Crystal record: K2PbSb2 (Ibam)

K2PbSb2 was built from Cs2SnSb2 (Ibam; itself a constructed crystal) by replacing Sn by Pb, then replacing Cs by K.

How was it computed?
Structure relaxed by r2SCAN in a DFT program. Relaxed separately: the hybrid HSE06, PBEsol and the machine-learned potential PET-OMat-S.

Computing times, on virtual CPUs of a shared AMD EPYC server
Method | k-points | One run
r2SCAN | 6×6×6 | 74 s on 2 CPUs
PBEsol | 6×6×6 | 98 s on 1 CPU
HSE06 | 6×6×6 | 59 s on 16 CPUs
HISS | 6×6×6 | 44 s on 16 CPUs
PET-OMat-S | n/a | under 1 s on 1 CPU
One run is the wall time to compute the 10-atom cell from scratch, at fixed geometry with those k-points, plus any analysis of its bands, orbitals and charges, which differs between methods.

Spin-orbit coupling is left out of the properties listed below, though the crystal holds Pb and Sb.

What does the calculation predict?
Method | Band gap (eV) | Formation energy (eV/atom) | Volume per atom (Å³) | Highest TO phonon at Γ (cm⁻¹)
r2SCAN | 0.19 | −0.371 | 41.96 | 152
HSE06 | 0.58 | −0.297 | 42.31 | 156
PBEsol | 0.00 | −0.206 | 40.67 | 152
PET-OMat-S | n/a | −0.239 | 43.08 | 138

r2SCAN+SOC in a DFT program has no result, as its electronic state failed the program's own checks.

What is known of its stability?
At 0 K, r2SCAN finds no imaginary vibration at the zone centre, though PBEsol finds almost no stiffness against one strain.

Where are the atoms?
The crystal is orthorhombic (Ibam). Its primitive cell in fractional coordinates:
a, b, c = 9.022, 9.022, 9.022 Å; α, β, γ = 130.35°, 73.26°, 129.84°
Pb 0.75 0.75 0
Pb 0.25 0.25 0
Sb 0.6151 0.6939 0.309
Sb 0.3849 0.3061 0.691
Sb 0.8849 0.1939 0.0788
Sb 0.1151 0.8061 0.9212
K 0.8626 0.6725 0.5351
K 0.1374 0.3275 0.4649
K 0.6374 0.1725 0.81
K 0.3626 0.8275 0.19